Relaxed surfaces of IrLa2 (P-3m1)

Miller indices refer to the conventional cell with roughly a = 4.2 Å, c = 6.2 Å. A slab's termination, or an adsorbate's site, needn't be the most stable one. Unless it was free, the lattice is the bulk crystal's, which may come from another functional.

A (0001) slab (2 Ir and 4 La atoms), relaxed in r2SCAN:
6
Lattice="4.2497 0 0 -2.1249 3.6804 0 0 0 25.4391" pbc="T T F"
La 2.125 1.227 7.861
Ir 0 0 9.3
La 0 2.454 10.811
La 2.125 1.227 14.628
Ir 0 0 16.139
La 0 2.454 17.578
